Relaxed surfaces of Cu9Be5AgSi5Te20 (I-4)

Miller indices refer to the conventional cell with roughly a = 13.2 Å, c = 11.5 Å. A slab's termination, or an adsorbate's site, needn't be the most stable one. Unless it was free, the lattice is the bulk crystal's, which may come from another functional.

A (312) slab (4 Ag, 20 Be, 36 Cu, 20 Si and 80 Te atoms), relaxed in r2SCAN+rVV10 with the first 80 atoms held:
160
Lattice="10.9512 0 0 1.3323 27.0627 0 0 0 25.6214" pbc="T T F"
Te 3.928 1.436 10.622
Te 1.542 8.362 10.623
Te 2.339 12.369 10.577
Te 7.065 17.748 10.645
Te 0.028 0.017 10.663
Te 7.877 2.679 10.736
Te 0.777 4.041 10.666
Te 4.907 5.527 10.679
Te 8.775 6.863 10.673
Te 5.528 9.675 10.655
Te 10.273 15.076 10.702
Te 3.022 16.451 10.729
Te 3.791 20.528 10.657
Te 7.669 21.697 10.742
Te 4.665 24.392 10.676
Te 9.294 10.943 10.819
Te 6.238 13.659 10.841
Te 10.853 19.01 10.792
Te 8.548 25.851 10.807
Te 11.606 23.138 10.865
Be 8.759 0.559 11.538
Cu 5.516 3.209 11.49
Si 9.447 4.527 11.512
Cu 6.415 7.398 11.49
Si 3.089 10.106 11.472
Be 7.027 11.45 11.539
Cu 3.834 14.185 11.521
Cu 4.673 18.272 11.465
Be 5.362 22.191 11.527
Cu 2.341 24.896 11.549
Cu 1.582 1.819 11.589
Ag 2.405 5.99 11.553
Cu 10.951 12.755 11.553
Si 7.914 15.465 11.577
Be 11.705 16.821 11.607
Be 8.546 19.521 11.553
Si 1.452 20.924 11.65
Si 6.142 26.287 11.553
Cu 10.212 8.732 11.651
Cu 9.232 23.532 11.667
Te 8.804 0.64 14.022
Te 5.529 3.42 14.034
Te 3.099 9.972 14.04
Te 6.999 11.391 13.999
Te 3.848 13.995 14.043
Te 4.613 18.317 14
Te 8.599 19.629 14.032
Te 5.41 22.323 13.955
Te 9.407 4.589 14.119
Te 6.404 7.284 14.053
Te 10.948 12.634 14.113
Te 7.977 15.481 14.057
Te 0.894 16.817 14.051
Te 2.393 25.031 14.079
Te 6.093 26.405 14.106
Te 1.641 1.902 14.169
Te 2.393 6.03 14.242
Te 10.287 8.743 14.184
Te 1.414 20.897 14.196
Te 9.309 23.613 14.218
Cu 6.412 1.164 14.842
Si 6.16 20.06 14.849
Be 10.285 2.413 14.93
Be 7.1 5.083 14.904
Cu 4.079 7.787 14.926
Si 7.88 9.179 14.93
Be 0.879 10.514 14.915
Cu 8.587 13.164 14.867
Si 1.567 14.482 14.889
Ag 5.476 15.944 14.93
Cu 9.486 17.353 14.867
Be 10.098 21.405 14.917
Cu 3.071 22.71 14.93
Cu 6.905 24.139 14.898
Si 3.191 3.816 15.027
Cu 10.971 6.424 15.044
Cu 4.653 11.774 14.966
Cu 2.332 18.687 15.029
Si 10.985 25.42 14.954
Be 3.825 26.776 14.984
Te 10.817 25.551 7.078
Te 10.252 2.373 7.173
Te 7.186 5.126 7.234
Te 4.041 7.819 7.243
Te 9.155 17.18 7.165
Te 2.197 18.466 7.164
Te 9.883 21.043 7.158
Te 7.005 23.925 7.224
Te 3.835 26.822 7.231
Te 3.291 3.692 7.338
Te 0.736 10.591 7.257
Te 4.627 11.723 7.275
Te 8.543 13.19 7.284
Te 1.597 14.443 7.304
Te 6.098 19.798 7.314
Te 6.284 0.99 7.353
Te 10.92 6.466 7.45
Te 7.806 9.11 7.418
Te 5.461 15.903 7.351
Te 3.145 22.648 7.367
Si 0.127 0.173 8.095
Cu 7.91 2.79 8.122
Cu 0.86 4.21 8.114
Cu 1.608 8.279 8.066
Be 2.409 12.226 8.129
Cu 10.154 15.027 8.11
Cu 3.705 20.33 8.086
Si 7.648 21.647 8.132
Ag 11.511 23.087 8.1
Cu 4.629 24.503 8.088
Be 4.062 1.461 8.17
Si 4.843 5.563 8.154
Be 8.655 6.865 8.191
Be 5.451 9.635 8.164
Si 9.363 10.986 8.241
Cu 6.167 13.547 8.224
Si 3.08 16.325 8.162
Be 7.019 17.65 8.164
Cu 10.804 18.854 8.151
Cu 8.525 25.801 8.186
Te 7.161 5.199 17.311
Te 6.509 1.416 17.43
Te 10.258 2.628 17.367
Te 0.881 10.534 17.384
Te 6.143 19.898 17.405
Te 10.099 21.266 17.361
Te 3.964 26.691 17.412
Te 3.96 8.009 17.515
Te 7.758 9.368 17.507
Te 8.488 13.452 17.467
Te 1.477 14.533 17.532
Te 9.566 17.357 17.46
Te 3.207 22.683 17.509
Te 6.816 24.046 17.469
Te 11.043 25.445 17.48
Cu 0.276 0.348 17.641
Te 3.119 3.842 17.622
Be 0.82 4.429 17.63
Cu 9.448 11.202 17.645
Te 4.711 12.017 17.568
Te 2.281 18.733 17.586
Cu 11.744 23.076 17.629
Cu 4.77 5.688 17.683
Te 11.103 6.65 17.689
Cu 8.683 7.075 17.716
Be 5.412 9.794 17.664
Be 2.383 12.311 17.672
Be 10.091 15.109 17.726
Cu 7.131 17.629 17.661
Be 3.843 20.459 17.661
Cu 7.708 21.789 17.724
Cu 4.097 1.56 17.818
Te 5.455 15.863 17.773
Cu 3.071 16.414 17.871
Ag 8.484 25.999 17.999
Si 7.953 3.118 18.707
Si 1.74 8.447 18.845
Si 10.926 19.214 18.797
Si 4.651 24.508 18.79
Si 6.305 13.76 18.97

A (301) slab (3 Ag, 15 Be, 27 Cu, 15 Si and 60 Te atoms), relaxed in r2SCAN+rVV10 with the first 43 atoms held:
120
Lattice="13.1377 0 0 -6.5688 18.5962 0 0 0 26.6049" pbc="T T F"
Te -4.493 14.484 11.078
Te 5.881 17.636 11.211
Cu 7.794 0.548 11.297
Cu 5.214 3.823 11.484
Te 9.809 2.09 11.576
Te 7.257 5.396 11.628
Be 2.642 6.85 11.727
Te 4.602 8.373 11.871
Si 0 10.066 11.967
Cu -2.579 13.183 12.1
Te 1.966 11.687 12.184
Te -0.568 14.712 12.294
Cu -5.214 16.551 12.359
Te -3.184 18.093 12.495
Be 11.777 1.017 12.56
Te 0.568 2.486 12.749
Si 9.256 4.253 12.852
Te -1.947 5.907 12.93
Be 6.569 7.353 12.991
Te 8.535 8.859 13.158
Cu 3.911 10.424 13.28
Te 5.84 12.064 13.432
Be 1.361 13.735 13.406
Te 3.329 15.19 13.436
Si -1.226 16.817 13.567
Te 0.728 18.343 13.645
Te 4.493 3.119 13.812
Cu 2.579 1.467 13.905
Cu 0 4.641 14.016
Te 1.947 6.308 13.993
Be -2.642 7.811 14.273
Te -0.775 9.413 14.315
Si 7.795 10.97 14.499
Te -3.385 12.636 14.46
Cu 5.344 14.217 14.664
Te 7.344 15.77 14.734
Te 11.172 0.288 14.83
Cu 2.657 17.212 14.843
Ag 6.569 1.928 15.04
Si 3.881 5.119 15.145
Te 8.645 3.633 15.175
Te 5.881 6.786 15.308
Cu 1.225 8.293 15.394
Te -3.153 13.211 7.409
Te -5.634 16.397 7.464
Te 11.393 0.68 7.585
Te 8.575 4.046 7.919
Te 6.155 7.084 8.042
Te 3.719 10.402 8.079
Te 0.661 13.324 8.329
Cu 6.049 14.724 8.436
Be 9.37 0.197 8.554
Si 7.82 1.79 8.572
Cu 4.29 5.708 8.662
Te -1.789 16.86 8.736
Si -3.744 15.278 8.755
Be -1.387 12.508 8.911
Cu 7.954 13.053 8.879
Be 6.574 18.236 8.889
Te 2.009 1.128 9.059
Cu 10.393 2.559 9.094
Te -0.755 4.275 9.058
Te 9.909 7.437 9.118
Be 8.01 6.03 9.329
Cu 1.835 9.542 9.325
Te 7.485 10.482 9.282
Si 5.397 9.086 9.437
Cu 2.377 11.991 9.663
Te 4.274 13.807 9.774
Cu -0.054 15.28 9.803
Te 1.936 17.054 9.95
Be 3.998 0.038 10.165
Te 5.829 1.743 10.182
Si 1.073 3.13 10.326
Te 3.045 4.801 10.495
Cu -1.438 6.286 10.466
Te 0.643 7.935 10.713
Cu 9.25 9.303 10.7
Te -1.997 11.09 10.755
Ag 6.519 12.584 10.885
Si 3.921 15.954 11.069
Te 3.262 9.825 15.675
Te 0.741 13.086 15.737
Be -3.958 14.663 15.828
Te -1.895 16.143 15.922
Cu -1.519 11.628 16.007
Si 6.582 17.794 16.078
Te 2.038 0.788 16.324
Te -0.74 3.828 16.367
Cu 10.33 2.098 16.488
Te 9.922 7.006 16.499
Cu -2.105 18.592 16.534
Cu 7.727 5.555 16.633
Be 5.143 8.666 16.732
Be 1.406 3.014 16.775
Te 7.112 10.216 16.843
Te 4.619 13.661 17.041
Be 0.073 15.093 17.012
Si 2.731 11.926 17.081
Cu 9.341 9.243 17.34
Te 1.973 16.779 17.272
Te 3.332 4.281 17.477
Cu 6.854 12.617 17.463
Si 8.528 0.795 17.606
Be 4.125 15.903 17.593
Te 0.571 7.364 17.699
Cu 5.929 3.851 17.797
Te 6.079 1.363 17.851
Si -1.453 5.767 18.084
Si -2.249 12.936 18.071
Te -4.464 14.151 18.131
Cu 2.871 6.641 18.244
Te -1.988 10.525 18.392
Te 5.958 17.123 18.373
Ag 0.618 9.814 18.798
Te 10.013 2.005 19.031
Te 6.912 5.739 19.035
Te 4.917 7.807 18.983
Te -0.586 14.369 19.17
Te 2.606 11.417 19.449

A (211) slab (2 Ag, 10 Be, 18 Cu, 10 Si and 40 Te atoms), relaxed in r2SCAN+rVV10 with the first 30 atoms held:
80
Lattice="10.9512 0 0 -1.7386 17.4383 0 0 0 24.8133" pbc="T T F"
Be 7.02 15.374 10.588
Te 4.907 2.975 10.708
Cu -0.156 16.6 10.882
Te 8.775 4.287 10.961
Cu 5.516 0.544 11.054
Te 1.542 5.768 11.202
Si 9.447 1.833 11.331
Te 5.528 7.049 11.487
Ag 2.405 3.26 11.654
Cu 6.415 4.654 11.866
Te 9.294 8.262 11.893
Te 2.339 9.707 11.933
Cu 10.212 5.932 12.282
Si 3.089 7.314 12.372
Te 6.238 10.922 12.441
Te -0.678 12.339 12.579
Be 7.027 8.62 12.699
Te 3.022 13.683 12.872
Cu 0 9.898 12.965
Te 7.065 14.972 13.041
Cu 3.834 11.306 13.21
Te -0.098 16.181 13.429
Si 7.914 12.551 13.513
Te 5.529 0.258 13.591
Be 0.754 13.876 13.805
Te 9.407 1.389 13.901
Cu 4.673 15.327 13.947
Te 2.393 2.778 14.301
Be 8.546 16.535 14.275
Te 6.404 4.046 14.358
Te 7.167 3.685 7.13
Te 3.484 2.023 7.212
Te -0.058 4.751 7.522
Te 3.998 6.169 7.828
Te 7.819 7.293 8.232
Cu 7.663 1.651 8.342
Cu 1.331 2.871 8.293
Si 4.883 3.87 8.257
Te 0.723 8.732 8.316
Be 8.738 4.993 8.546
Te 4.636 9.851 8.613
Cu 1.547 6.304 8.698
Te 8.575 11.267 8.88
Be 4.494 1.068 9.108
Be 5.478 7.662 9.085
Te 1.601 12.442 9.136
Si 9.386 8.928 9.416
Te 5.506 13.856 9.406
Be 2.399 10.105 9.508
Te 9.15 15.152 9.516
Te 2.127 16.299 9.791
Cu 6.226 11.389 9.892
Cu -0.779 12.896 10.068
Te 7.874 0.151 10.236
Te 0.755 1.476 10.29
Si 3.177 14.003 10.341
Cu -0.004 3.187 14.62
Si 3.187 0.42 14.733
Be 7.058 1.764 14.776
Cu 4.053 4.481 14.797
Te 10.132 5.506 14.815
Te 3.039 6.727 14.898
Te 7.017 8.001 15.084
Be 0.735 7.192 15.266
Te 0.129 9.421 15.509
Cu 4.642 8.497 15.559
Cu 8.655 9.726 15.729
Te 3.736 10.76 15.726
Si 7.752 5.628 16.012
Te 8.038 12.116 16.009
Te 0.881 13.427 16.197
Ag 5.489 12.541 16.522
Cu 9.437 14.122 16.478
Te 4.609 15.019 16.591
Te 8.725 16.481 16.762
Cu 2.184 15.435 16.878
Si 6.245 16.805 16.928
Si 1.561 10.991 17.101
Te 3.043 0.256 17.173
Te 7.241 1.637 17.208

A (111) slab (3 Ag, 15 Be, 27 Cu, 15 Si and 60 Te atoms), relaxed in r2SCAN+rVV10 with the first 47 atoms held:
120
Lattice="17.5248 0 0 7.676 15.7543 0 0 0 25.1757" pbc="T T F"
Te 14.208 7.889 10.597
Te 9.184 15.548 10.552
Cu 13.722 5.406 10.725
Be 8.84 13.144 10.689
Te 4.591 2.749 10.825
Te 17.124 10.827 10.888
Si 3.964 0.263 11.033
Cu 16.704 8.311 11.01
Te 20.023 13.51 11.197
Te 7.352 5.746 11.402
Be 19.494 11.118 11.428
Cu 6.991 3.241 11.542
Te 15.145 0.798 11.566
Te 10.461 8.636 11.59
Cu 9.849 6.157 11.809
Si 22.449 14.034 11.809
Te 18.263 3.601 11.911
Cu 17.59 1.17 12.116
Te 13.177 11.502 12.073
Be 12.772 9.053 12.221
Te 3.587 6.654 12.305
Cu 3.164 4.11 12.448
Te 16.138 14.443 12.512
Si 15.669 12.01 12.647
Te 11.227 1.588 12.682
Te 6.453 9.465 12.842
Be 5.965 7.067 12.9
Cu 18.617 14.811 12.855
Te 14.112 4.468 13.042
Te 9.4 12.421 13.001
Si 8.962 9.861 13.245
Cu 13.672 1.983 13.301
Te 17.171 7.595 13.398
Te 12.145 15.284 13.484
Ag 16.692 4.957 13.622
Be 11.768 12.834 13.622
Te 20.075 10.453 13.694
Te 7.545 2.431 13.878
Si 19.562 7.971 13.939
Cu 14.617 15.702 14.104
Te 10.27 5.271 14.177
Te 22.97 13.367 14.222
Be 9.927 2.867 14.314
Cu 22.484 10.883 14.35
Te 0.686 0.55 14.513
Te 13.353 8.227 14.451
Cu 7.942 13.788 14.635
Te 20.931 13.115 6.863
Te 8.283 5.724 7.255
Te 15.997 0.389 7.61
Te 11.232 8.338 7.584
Te 14.355 11.249 7.737
Te 17.26 14.292 7.695
Te 19.098 3.328 7.915
Si 18.981 12.353 8.247
Cu 8.258 3.571 8.331
Cu 22.754 13.917 8.33
Be 10.322 6.281 8.427
Te 4.324 6.142 8.465
Cu 0.612 1.094 8.613
Te 12.383 1.308 8.603
Te 7.119 9.128 8.681
Cu 16.636 12.069 8.748
Cu 19.649 14.541 8.809
Si 13.063 9.498 8.907
Te 10.03 11.939 9.001
Be 3.544 3.945 9.076
Te 15.214 4.074 9.076
Si 6.762 6.702 9.086
Be 14.769 1.629 9.245
Te 18.115 7.017 9.307
Cu 9.57 9.438 9.298
Te 12.852 14.602 9.325
Cu 12.546 11.881 9.518
Si 17.636 4.535 9.638
Te 20.75 9.904 9.767
Ag 15.569 14.595 9.82
Te 8.39 1.766 9.902
Te 11.301 4.931 10.113
Be 20.407 7.502 10.053
Te 6.407 12.719 10.236
Si 10.817 2.38 10.273
Cu 5.707 10.219 10.475
Si 12.717 5.74 14.685
Te 3.639 3.201 14.766
Be 3.029 0.856 15.01
Te 16.112 11.145 15.042
Te 6.338 6.293 15.194
Cu 8.747 6.868 15.247
Te 19.134 14.067 15.244
Be 21.335 14.813 15.249
Cu 15.801 8.515 15.362
Si 6.042 3.728 15.548
Cu 11.7 9.745 15.53
Cu 18.63 11.516 15.533
Te 14.377 1.243 15.707
Te 9.264 9.258 15.697
Ag 7.244 11.214 15.751
Cu 19.495 4.655 15.851
Te 12.339 12.178 15.939
Be 14.722 12.892 15.904
Te 17.165 4.035 16.255
Te 19.961 7.065 16.27
Cu 4.784 7.944 16.257
Be 12.738 2.762 16.482
Te 15.385 14.992 16.548
Te 10.453 2.176 16.599
Si 16.923 1.48 16.658
Cu 15.594 5.931 16.854
Si 10.556 13.791 16.888
Te 22.362 10.27 17.026
Te 13.187 5.066 17.055
Cu 5.993 0.9 17.232
Si 17.98 15.36 17.231
Be 18.475 8.696 17.251
Te 8.272 13.251 17.345
Te 3.567 0.333 17.389
Te 19.586 10.719 17.743
Te 16.287 8.137 17.811
Te 6.42 3.266 17.898
